Relaxed structures from a DFT study of these cases:
- an N vacancy with added O near the interface of SiO2 on the polar faces of GaN
- an N vacancy near the interface of SiO2 on the polar faces of GaN

They can include metastable forms and reference structures, such as a clean host or a free molecule. Learned potentials proposed many of the starting structures, and made any amorphous part.

A periodic cell (Ga79H6N74O74Si33, charge +1), relaxed in HSE06:
266
Lattice="11.4786 0 0 -0.4415 11.4701 0 0.483 -0.349 25.1699" pbc="T T T"
N 2.304 8.856 0.449
N 8.457 7.211 0.521
N 4.592 11.122 0.619
N 9.38 4.191 0.715
N 3.223 5.74 0.727
N 0.118 6.488 0.73
N 5.41 8.018 0.702
N 6.246 4.887 0.758
N 10.708 9.57 0.839
N 1.888 0.466 0.858
N 10.31 1.196 0.92
N 7.194 1.933 0.913
N 1.008 3.475 0.861
N 7.718 10.359 0.866
N 4.108 2.727 0.976
Ga 4.072 9.356 1.222
Ga 8.01 5.44 1.268
Ga 1.88 7.07 1.267
Ga 10.252 7.742 1.258
Ga 7.196 8.552 1.33
Ga 1.028 10.095 1.317
Ga 6.755 0.12 1.391
Ga 3.716 0.889 1.355
Ga 8.975 2.439 1.442
Ga 2.761 4.002 1.438
Ga 11.122 4.747 1.367
Ga 4.996 6.209 1.375
Ga 0.562 1.709 1.502
Ga 5.876 3.192 1.53
Ga 9.454 10.896 1.499
N 4.088 9.321 3.229
N 3.674 0.894 3.34
N 11.143 4.728 3.33
N 8.055 5.5 3.266
N 4.982 6.26 3.321
N 1.895 7.051 3.257
N 10.247 7.779 3.255
N 7.186 8.538 3.289
N 1.019 10.073 3.286
N 6.748 0.124 3.356
N 0.58 1.681 3.426
N 8.948 2.442 3.399
N 5.864 3.195 3.447
N 2.763 3.982 3.375
N 9.415 10.849 3.427
Ga 3.212 5.774 3.944
Ga 0.118 6.526 3.899
Ga 8.503 7.264 3.934
Ga 5.409 8.053 3.918
Ga 2.345 8.819 3.928
Ga 10.741 9.544 3.942
Ga 1.907 0.379 3.961
Ga 10.286 1.174 4.021
Ga 7.187 1.904 4.008
Ga 4.078 2.683 3.998
Ga 0.997 3.477 3.994
Ga 9.371 4.244 3.96
Ga 6.311 5.001 3.976
Ga 7.632 10.319 3.966
Ga 4.539 11.082 3.958
N 1.89 0.378 5.921
N 0.994 3.461 5.931
N 9.367 4.243 5.92
N 6.3 5.001 5.932
N 3.225 5.761 5.896
N 0.124 6.52 5.884
N 8.502 7.274 5.913
N 5.421 8.049 5.901
N 2.347 8.827 5.897
N 10.745 9.554 5.904
N 7.632 10.321 5.931
N 4.541 11.087 5.929
N 10.283 1.161 5.976
N 7.171 1.914 5.95
N 4.072 2.692 5.955
Ga 3.646 0.891 6.546
Ga 8.936 2.448 6.529
Ga 5.851 3.212 6.544
Ga 2.747 3.993 6.548
Ga 11.146 4.728 6.521
Ga 1.905 7.036 6.497
Ga 10.274 7.789 6.52
Ga 9.413 10.817 6.534
Ga 6.75 0.127 6.557
Ga 0.593 1.67 6.557
Ga 8.048 5.501 6.575
Ga 4.978 6.269 6.56
Ga 7.18 8.548 6.551
Ga 4.106 9.31 6.565
Ga 1.013 10.079 6.567
N 1.926 7.04 8.431
N 6.762 0.13 8.521
N 3.638 0.894 8.504
N 0.605 1.662 8.521
N 8.918 2.449 8.466
N 5.839 3.222 8.499
N 2.715 4.005 8.495
N 11.137 4.707 8.474
N 4.985 6.267 8.533
N 10.264 7.792 8.499
N 7.196 8.55 8.543
N 9.433 10.802 8.493
N 8.028 5.501 8.57
N 4.125 9.307 8.552
N 1.011 10.083 8.555
Ga 10.269 1.166 8.999
Ga 0.164 6.507 8.985
Ga 7.158 1.941 9.113
Ga 4.043 2.719 9.051
Ga 9.375 4.209 9.114
Ga 8.513 7.277 9.095
Ga 2.33 8.789 9.134
Ga 4.541 11.128 9.111
Ga 1.904 0.389 9.217
Ga 0.976 3.451 9.174
Ga 6.248 4.974 9.222
Ga 3.21 5.765 9.167
Ga 5.452 8.017 9.19
Ga 10.745 9.543 9.198
Ga 7.673 10.342 9.15
N 10.233 1.174 10.878
N 3.978 2.75 10.938
N 0.217 6.511 10.852
N 7.12 1.953 11.066
N 9.353 4.209 11.069
N 3.227 5.761 11.096
N 2.372 8.792 11.089
N 7.745 10.355 11.102
N 4.529 11.146 11.096
N 0.888 3.426 11.208
N 6.206 4.952 11.242
O 8.518 7.277 11.154
N 5.494 8.042 11.223
N 1.92 0.397 11.281
N 10.773 9.468 11.259
Ga 4.123 9.34 11.461
Ga 8.921 2.391 11.64
Ga 11.105 4.842 11.591
Ga 6.789 0.163 11.682
Ga 3.738 1.039 11.727
Ga 0.431 1.569 11.695
Ga 5.703 3.1 11.718
Ga 10.412 7.606 11.704
Ga 9.535 10.908 11.681
Ga 2.712 3.991 11.783
Ga 7.989 5.357 11.777
Ga 1.902 6.992 11.775
Ga 7.201 8.681 11.905
Ga 1.101 10.031 11.928
Ga 4.902 6.259 11.967
O 10.562 6.129 13.016
O 10.945 0.338 13.17
O 4.881 2.05 13.199
H 2.732 3.931 13.312
H 1.635 6.923 13.283
O 8.918 1.987 13.402
O 6.195 11.238 13.404
O 8.148 5.44 13.546
O 7.462 8.93 13.677
O 1.472 9.765 13.668
O 4.802 6.396 13.781
Si 9.812 0.944 14.237
Si 9.579 5.643 14.243
Si 7.084 10.35 14.401
O 8.492 11.138 14.728
Si 4.949 2.425 14.809
O 6.049 3.637 14.876
O 10.133 4.278 14.875
O 3.148 8.065 14.9
Si 2.379 9.485 14.958
O 3.546 10.622 14.977
Si 3.933 6.671 15.119
O 3.497 2.909 15.327
O 2.83 5.478 15.297
O 9.628 6.846 15.308
O 10.572 1.72 15.426
O 0.964 3.539 15.637
O 5.426 1.187 15.715
O 6.107 10.234 15.694
Si 10.877 3.247 15.889
Si 2.481 4.027 15.919
O 7.389 5.821 16.035
Si 4.742 11.072 15.98
Si 6.766 4.306 16.174
O 1.521 9.552 16.306
O 4.793 6.78 16.526
Si 8.513 6.941 16.469
O 7.885 3.277 16.699
O 8.175 8.514 16.679
O 10.492 9.847 16.856
O 5.611 4.442 17.299
O 10.329 3.397 17.418
O 2.587 4.125 17.501
Si 0.483 9.573 17.517
Si 9.02 9.641 17.506
O 4.265 10.804 17.495
O 8.112 10.965 17.684
Si 5.262 5.933 17.854
O 9.111 6.464 17.887
Si 8.817 3.203 18.032
O 0.523 8.148 18.303
O 0.893 10.779 18.533
O 6.596 6.419 18.683
O 8.603 1.814 18.804
Si 2.735 4.858 18.916
O 4.046 5.818 18.899
Si 4.899 -0.189 19.033
Si 8.025 0.319 18.993
O 9.382 9.198 19.022
O 8.346 4.352 19.082
Si 8.125 5.959 19.074
O 6.438 0.276 19.155
O 1.451 5.789 19.226
O 4.005 1.139 19.289
Si 0.985 7.291 19.603
O 2.921 3.639 19.934
O 4.046 10.028 20.003
Si 1.202 -0.149 20.061
O 2.262 8.043 20.241
O 1.65 1.393 20.267
Si 3.132 2.084 20.283
O 8.17 11.094 20.339
Si 9.439 10.103 20.372
O 8.591 6.608 20.465
O 10.712 11.082 20.508
O 11.221 7.138 20.653
Si 2.881 9.366 20.936
O 1.707 10.468 21.044
Si 9.759 7.36 21.301
O 9.46 8.944 21.481
O 3.948 2.185 21.671
O 5.357 0.049 22.346
O 3.248 8.923 22.462
Si 4.826 1.481 22.81
O 9.65 6.757 22.826
O 5.726 8.963 23.43
O 4.935 4.502 23.505
O 1.139 7.642 23.526
O 9.785 2.235 23.636
O 6.028 2.252 23.584
O 11.061 4.599 23.56
O 2.336 5.038 23.577
O 8.367 4.422 23.657
O 6.971 6.566 23.668
O 7.789 -0.246 23.837
O 1.12 1.178 23.753
O 4.269 6.924 23.824
Si 2.306 8.695 23.781
Ga 5.604 10.704 23.785
Ga 0.774 5.895 23.934
Si 8.525 7.049 23.948
O 8.312 8.635 23.852
O 1.662 10.194 23.885
O 9.908 10.648 23.855
O 3.699 1.032 23.958
Ga 6.606 4.01 23.968
Ga 10.854 0.891 24.109
Si 9.795 3.773 24.059
Si 3.783 5.39 24.098
Si 5.736 7.562 24.1
Si 2.317 0.273 24.267
Si 8.443 10.166 24.265
H 1.5 3.071 25.009
H 11.133 9.343 24.994
H 7.65 1.548 25.059
H 4.675 2.395 25.131

A periodic cell (Ga79H6N74O74Si33, charge -1), relaxed in HSE06:
266
Lattice="11.4786 0 0 -0.4415 11.4701 0 0.483 -0.349 25.1699" pbc="T T T"
N 2.296 8.879 0.434
N 8.454 7.238 0.503
N 4.588 11.143 0.6
N 9.373 4.216 0.694
N 6.241 4.912 0.737
N 3.216 5.764 0.712
N 0.111 6.511 0.713
N 5.407 8.041 0.686
N 1.884 0.492 0.843
N 1.003 3.502 0.843
N 10.705 9.596 0.818
N 7.714 10.379 0.834
N 10.305 1.221 0.899
N 7.189 1.956 0.889
N 4.102 2.754 0.957
Ga 4.067 9.378 1.217
Ga 3.715 0.916 1.348
Ga 8.006 5.466 1.262
Ga 1.872 7.092 1.264
Ga 10.249 7.769 1.253
Ga 7.193 8.576 1.324
Ga 1.022 10.121 1.317
Ga 6.753 0.144 1.379
Ga 8.968 2.465 1.431
Ga 2.756 4.027 1.436
Ga 11.114 4.771 1.361
Ga 4.99 6.232 1.369
Ga 0.557 1.738 1.491
Ga 5.871 3.217 1.519
Ga 9.448 10.92 1.485
N 8.049 5.532 3.247
N 1.888 7.079 3.237
N 10.241 7.809 3.233
N 4.082 9.35 3.21
N 6.743 0.155 3.332
N 3.673 0.925 3.319
N 11.137 4.76 3.31
N 4.974 6.289 3.305
N 7.181 8.568 3.27
N 1.014 10.102 3.271
N 0.575 1.715 3.405
N 8.942 2.475 3.375
N 5.86 3.227 3.426
N 2.757 4.014 3.364
N 9.409 10.879 3.402
Ga 0.11 6.559 3.903
Ga 8.5 7.296 3.936
Ga 5.404 8.082 3.918
Ga 2.339 8.844 3.927
Ga 10.732 9.573 3.942
Ga 1.904 0.413 3.952
Ga 10.28 1.206 4.01
Ga 7.182 1.935 4.001
Ga 4.076 2.715 3.997
Ga 0.988 3.512 3.995
Ga 9.368 4.277 3.959
Ga 6.305 5.032 3.975
Ga 3.203 5.808 3.951
Ga 7.626 10.35 3.961
Ga 4.536 11.112 3.953
N 1.89 0.42 5.891
N 10.277 1.2 5.943
N 7.166 1.951 5.93
N 4.072 2.729 5.938
N 0.985 3.504 5.918
N 9.366 4.283 5.901
N 6.293 5.038 5.915
N 3.213 5.805 5.891
N 0.113 6.561 5.862
N 8.497 7.312 5.893
N 5.414 8.081 5.883
N 2.342 8.851 5.878
N 10.737 9.588 5.885
N 7.622 10.358 5.905
N 4.537 11.121 5.909
Ga 3.644 0.928 6.544
Ga 0.586 1.706 6.548
Ga 8.934 2.489 6.525
Ga 2.742 4.03 6.547
Ga 11.142 4.782 6.544
Ga 1.878 7.069 6.527
Ga 10.267 7.823 6.55
Ga 9.404 10.857 6.527
Ga 6.747 0.164 6.56
Ga 5.853 3.252 6.551
Ga 8.044 5.54 6.581
Ga 4.971 6.305 6.573
Ga 7.175 8.584 6.556
Ga 4.1 9.342 6.565
Ga 1.013 10.117 6.55
N 8.915 2.492 8.441
N 6.757 0.176 8.51
N 3.643 0.939 8.486
N 0.599 1.697 8.488
N 5.847 3.267 8.493
N 2.718 4.044 8.473
N 11.136 4.771 8.474
N 8.024 5.538 8.537
N 4.975 6.302 8.532
N 1.882 7.073 8.452
N 10.245 7.839 8.496
N 7.178 8.596 8.515
N 4.119 9.346 8.53
N 1.028 10.132 8.493
N 9.416 10.856 8.456
Ga 10.262 1.21 8.996
Ga 4.048 2.766 9.047
Ga 7.167 1.985 9.124
Ga 9.378 4.255 9.119
Ga 0.112 6.571 9.139
Ga 8.495 7.318 9.139
Ga 2.315 8.829 9.125
Ga 7.672 10.377 9.146
Ga 4.539 11.164 9.111
Ga 1.902 0.426 9.205
Ga 0.97 3.493 9.161
Ga 6.261 5.022 9.245
Ga 3.187 5.807 9.177
Ga 5.444 8.057 9.203
Ga 10.755 9.603 9.192
N 10.219 1.258 10.868
N 4.006 2.802 10.924
N 9.356 4.25 11.036
N 0.132 6.571 11.002
O 8.227 7.246 11.035
N 7.132 1.989 11.072
N 0.918 3.435 11.125
N 3.205 5.798 11.092
N 2.355 8.833 11.058
N 10.849 9.69 11.102
N 7.744 10.388 11.094
N 4.537 11.182 11.089
N 5.444 8.087 11.216
N 1.961 0.467 11.251
N 6.221 4.988 11.269
Ga 4.091 9.378 11.454
Ga 11.132 4.839 11.646
Ga 9.565 10.966 11.618
Ga 6.801 0.19 11.678
Ga 3.754 1.095 11.707
Ga 0.445 1.613 11.653
Ga 8.931 2.467 11.665
Ga 5.721 3.15 11.712
Ga 2.694 4.022 11.755
Ga 8.038 5.452 11.765
Ga 1.84 7.027 11.787
Ga 7.214 8.671 11.867
Ga 1.095 10.102 11.862
Ga 4.883 6.293 11.95
Ga 10.44 7.881 12.297
O 10.99 0.375 13.141
O 4.87 2.079 13.192
H 2.713 3.93 13.282
H 1.768 7.019 13.314
O 6.65 -0.089 13.427
O 8.989 2.027 13.43
O 11.124 5.162 13.425
O 8.431 5.384 13.501
O 1.529 9.79 13.606
O 7.275 8.957 13.656
O 4.769 6.339 13.782
Si 9.857 0.928 14.222
Si 9.818 5.343 14.319
Si 7.058 10.398 14.366
O 8.516 11.107 14.663
Si 4.926 2.434 14.799
O 6.086 3.587 14.902
O 3.175 8.065 14.937
Si 2.393 9.478 14.91
O 3.561 10.613 14.948
Si 3.913 6.64 15.116
O 3.461 2.932 15.279
O 9.837 4.09 15.342
O 2.77 5.484 15.334
O 9.817 6.652 15.314
O 10.614 1.579 15.493
O 5.35 1.205 15.746
O 6.125 10.302 15.703
O 0.896 3.507 15.774
Si 2.432 4.014 15.916
O 7.469 5.712 16.036
Si 4.727 11.08 15.967
Si 10.837 3.082 16.073
Si 6.822 4.214 16.209
O 1.517 9.55 16.258
Si 8.656 6.792 16.414
O 4.801 6.724 16.519
O 8.288 8.376 16.622
O 7.837 3.13 16.839
O 10.506 9.838 16.872
O 5.639 4.394 17.307
O 2.663 4.063 17.494
Si 9.034 9.539 17.48
Si 0.509 9.561 17.485
O 4.218 10.771 17.472
O 10.341 3.093 17.639
O 8.098 10.847 17.706
Si 5.293 5.886 17.837
O 9.168 6.344 17.888
Si 8.787 3.059 18.154
O 0.559 8.147 18.301
O 0.939 10.768 18.5
O 6.63 6.365 18.674
O 8.51 1.691 18.949
Si 2.768 4.822 18.889
O 4.084 5.774 18.905
Si 4.849 -0.244 19.009
Si 7.985 0.175 19.023
O 9.389 9.085 19.003
Si 8.153 5.883 19.063
O 6.4 0.131 19.172
O 8.352 4.272 19.155
O 1.475 5.755 19.154
O 4.001 1.115 19.276
Si 0.998 7.24 19.572
O 2.894 3.611 19.934
Si 1.183 -0.186 20.026
O 3.968 9.995 19.99
O 1.657 1.34 20.281
Si 3.127 2.058 20.269
O 2.264 7.961 20.267
Si 9.448 10.014 20.333
O 8.121 10.921 20.359
O 10.669 11.069 20.402
O 8.605 6.562 20.456
O 11.24 7.037 20.623
Si 2.831 9.318 20.935
O 1.616 10.378 21.031
Si 9.788 7.296 21.279
O 9.558 8.888 21.465
O 3.957 2.179 21.648
O 5.347 0.048 22.342
O 3.23 8.922 22.465
Si 4.829 1.487 22.796
O 9.656 6.735 22.821
O 5.734 8.975 23.409
O 4.922 4.502 23.499
O 11.065 4.606 23.543
O 1.113 7.67 23.523
O 6.034 2.263 23.555
O 9.787 2.253 23.611
O 8.36 4.421 23.629
O 2.332 5.074 23.556
O 1.12 1.202 23.733
O 6.978 6.587 23.655
O 7.787 -0.231 23.806
O 4.282 6.932 23.805
Si 2.285 8.717 23.785
O 8.334 8.657 23.806
Ga 5.602 10.713 23.782
O 9.907 10.676 23.824
O 3.695 1.059 23.943
Ga 0.764 5.916 23.927
Si 8.532 7.073 23.933
O 1.658 10.223 23.867
Si 9.79 3.789 24.043
Ga 6.6 4.023 23.958
Ga 10.854 0.914 24.099
Si 3.779 5.408 24.089
Si 5.74 7.578 24.09
Si 8.445 10.186 24.239
Si 2.314 0.299 24.258
H 7.644 1.573 25.035
H 1.497 3.102 24.992
H 11.134 9.366 24.974
H 4.66 2.425 25.113

A periodic cell (Ga79H6N74O74Si33, charge -1), relaxed in HSE06:
266
Lattice="11.4786 0 0 -0.4415 11.4701 0 0.483 -0.349 25.1699" pbc="T T T"
N 2.31 8.874 0.439
N 8.469 7.23 0.517
N 4.607 11.142 0.606
N 9.395 4.206 0.696
N 6.26 4.904 0.736
N 3.234 5.756 0.713
N 0.129 6.5 0.72
N 5.422 8.042 0.689
N 1.903 0.486 0.85
N 1.024 3.49 0.848
N 10.723 9.59 0.828
N 7.734 10.385 0.85
N 10.33 1.212 0.905
N 7.212 1.95 0.892
N 4.127 2.745 0.957
Ga 4.083 9.377 1.22
Ga 8.027 5.454 1.266
Ga 1.891 7.085 1.268
Ga 10.271 7.761 1.26
Ga 7.211 8.578 1.327
Ga 1.041 10.117 1.328
Ga 6.77 0.142 1.394
Ga 3.733 0.91 1.359
Ga 8.992 2.454 1.437
Ga 2.778 4.016 1.434
Ga 11.138 4.759 1.367
Ga 5.011 6.227 1.367
Ga 0.578 1.729 1.507
Ga 5.895 3.211 1.521
Ga 9.47 10.915 1.499
N 8.083 5.519 3.245
N 1.914 7.073 3.24
N 10.274 7.802 3.239
N 4.106 9.347 3.208
N 6.771 0.147 3.345
N 3.697 0.919 3.328
N 11.171 4.745 3.317
N 5.005 6.282 3.3
N 7.211 8.563 3.267
N 1.042 10.1 3.281
N 0.604 1.705 3.422
N 8.974 2.458 3.38
N 5.893 3.217 3.426
N 2.786 4 3.36
N 9.44 10.872 3.415
Ga 3.232 5.795 3.938
Ga 0.138 6.545 3.906
Ga 8.528 7.287 3.929
Ga 5.433 8.081 3.908
Ga 2.368 8.841 3.929
Ga 1.935 0.407 3.975
Ga 10.31 1.195 4.033
Ga 7.215 1.928 4.014
Ga 4.11 2.709 4.001
Ga 1.024 3.5 4.01
Ga 9.399 4.258 3.958
Ga 6.339 5.024 3.974
Ga 10.763 9.566 3.951
Ga 7.658 10.339 3.971
Ga 4.561 11.107 3.961
N 1.93 0.413 5.923
N 7.21 1.94 5.941
N 4.119 2.726 5.938
N 1.033 3.488 5.939
N 9.406 4.252 5.894
N 6.34 5.035 5.908
N 3.245 5.786 5.869
N 0.148 6.541 5.87
N 8.536 7.306 5.877
N 5.453 8.09 5.861
N 2.376 8.849 5.88
N 10.778 9.582 5.895
N 7.669 10.341 5.914
N 4.566 11.118 5.911
N 10.32 1.185 5.972
Ga 11.166 4.751 6.54
Ga 5.004 6.313 6.531
Ga 1.929 7.059 6.499
Ga 10.297 7.814 6.535
Ga 6.784 0.145 6.553
Ga 3.691 0.936 6.563
Ga 0.625 1.697 6.58
Ga 8.973 2.47 6.558
Ga 5.898 3.251 6.564
Ga 2.799 4.017 6.563
Ga 8.105 5.53 6.567
Ga 7.212 8.564 6.564
Ga 4.139 9.336 6.569
Ga 1.048 10.106 6.569
Ga 9.443 10.841 6.551
N 4.991 6.333 8.448
N 1.943 7.066 8.421
N 6.796 0.132 8.483
N 3.699 0.962 8.506
N 0.649 1.697 8.541
N 8.969 2.453 8.482
N 5.917 3.28 8.496
N 2.791 4.029 8.499
N 11.155 4.728 8.479
N 8.128 5.53 8.496
N 10.293 7.821 8.479
N 7.227 8.562 8.521
N 4.152 9.339 8.526
N 1.053 10.12 8.534
N 9.47 10.827 8.493
Ga 10.309 1.174 9.044
Ga 0.177 6.536 8.992
Ga 7.189 1.941 9.126
Ga 4.155 2.783 9.137
Ga 2.367 8.816 9.127
Ga 4.579 11.156 9.105
Ga 1.976 0.416 9.2
Ga 1.036 3.522 9.152
Ga 9.376 4.223 9.189
Ga 6.327 5.099 9.183
Ga 3.265 5.809 9.151
Ga 8.534 7.286 9.177
Ga 5.491 8.039 9.222
Ga 10.784 9.558 9.205
Ga 7.705 10.345 9.16
N 10.357 1.135 10.945
N 6.429 5.665 10.936
N 0.23 6.513 10.855
N 7.197 1.799 11.017
N 4.148 2.82 11.026
N 9.332 4.122 11.146
N 3.275 5.825 11.07
O 8.675 7.552 11.074
N 2.383 8.828 11.072
N 7.793 10.338 11.092
N 4.536 11.202 11.06
N 0.974 3.529 11.159
N 5.48 8.208 11.224
N 10.858 9.495 11.212
N 1.994 0.44 11.274
Ga 0.58 1.697 11.477
Ga 4.112 9.432 11.473
Ga 11.06 4.859 11.603
Ga 6.824 0.072 11.667
Ga 8.955 2.283 11.658
Ga 10.438 7.639 11.685
Ga 9.567 10.851 11.724
Ga 3.805 1.096 11.76
Ga 2.839 4.06 11.78
Ga 1.923 7.014 11.751
Ga 4.977 6.383 11.886
Ga 7.276 8.625 11.871
Ga 1.114 10.065 11.902
Ga 5.917 2.998 12.041
Ga 7.588 4.756 12.067
O 10.615 6.135 13.051
O 10.709 -0.051 13.345
O 4.752 1.825 13.323
H 2.741 3.97 13.306
H 1.684 6.932 13.262
O 8.842 1.818 13.408
O 6.104 11.117 13.384
O 8.129 5.604 13.556
O 1.455 9.699 13.639
O 4.758 6.427 13.738
O 7.49 8.903 13.669
Si 9.569 5.643 14.21
Si 9.683 0.775 14.3
Si 6.985 10.259 14.416
O 10.038 4.207 14.803
Si 4.833 2.284 14.89
O 5.91 3.521 14.973
O 3.082 8.008 14.994
Si 2.3 9.42 14.96
O 3.429 10.585 15.041
O 8.253 11.136 14.966
Si 3.911 6.623 15.092
O 2.835 5.398 15.283
O 10.509 1.645 15.405
O 3.383 2.785 15.4
O 9.634 6.753 15.384
O 0.876 3.523 15.602
O 5.958 10.062 15.673
O 5.358 1.085 15.832
Si 10.787 3.185 15.819
Si 2.402 3.972 15.901
Si 4.66 10.961 16.017
O 7.346 5.702 16.094
Si 6.684 4.199 16.222
O 1.389 9.494 16.28
O 4.777 6.693 16.516
Si 8.471 6.838 16.486
O 7.795 3.154 16.729
O 8.096 8.41 16.695
O 10.383 9.813 16.884
O 10.256 3.351 17.368
O 5.56 4.361 17.379
O 2.473 4.098 17.491
Si 0.386 9.539 17.508
Si 8.906 9.565 17.507
O 4.224 10.679 17.549
O 7.97 10.864 17.722
Si 5.214 5.873 17.863
O 9.06 6.404 17.927
Si 8.771 3.127 18.024
O 0.452 8.128 18.325
O 0.823 10.751 18.514
O 6.537 6.351 18.729
O 8.594 1.737 18.816
Si 2.662 4.821 18.898
O 3.972 5.781 18.889
Si 7.953 0.268 19.015
O 9.286 9.132 19.029
Si 4.843 -0.234 19.051
O 8.299 4.274 19.085
Si 8.071 5.883 19.095
O 6.365 0.281 19.2
O 1.385 5.755 19.231
O 3.921 1.084 19.268
Si 0.933 7.259 19.605
O 2.846 3.593 19.915
Si 1.135 -0.196 20.048
O 4.003 10.001 20.048
O 2.223 7.994 20.244
O 1.593 1.341 20.285
Si 3.073 2.043 20.269
Si 9.367 10.05 20.364
O 8.097 11.039 20.362
O 8.551 6.524 20.494
O 10.641 11.033 20.483
O 11.179 7.102 20.663
Si 2.826 9.323 20.941
O 1.628 10.402 21.027
Si 9.714 7.314 21.301
O 9.406 8.896 21.477
O 3.929 2.159 21.634
O 5.35 0.047 22.344
O 3.219 8.899 22.462
Si 4.822 1.487 22.785
O 9.64 6.746 22.838
O 5.727 8.977 23.41
O 6.033 2.267 23.532
O 4.934 4.508 23.492
O 11.069 4.61 23.537
O 1.111 7.668 23.54
O 9.808 2.245 23.613
O 8.371 4.409 23.632
O 2.343 5.072 23.557
O 1.133 1.194 23.735
O 6.979 6.582 23.665
O 7.799 -0.234 23.81
O 4.287 6.934 23.813
Si 2.29 8.708 23.795
O 8.318 8.653 23.849
Ga 5.612 10.718 23.786
O 9.917 10.665 23.829
O 3.703 1.062 23.945
Ga 0.773 5.91 23.934
O 1.674 10.219 23.872
Si 9.805 3.782 24.045
Ga 6.609 4.018 23.957
Si 8.528 7.07 23.959
Ga 10.87 0.903 24.106
Si 3.791 5.406 24.091
Si 5.745 7.581 24.095
Si 2.328 0.295 24.265
Si 8.455 10.187 24.256
H 7.671 1.561 25.039
H 1.513 3.082 24.997
H 11.152 9.361 24.984
H 4.686 2.408 25.113
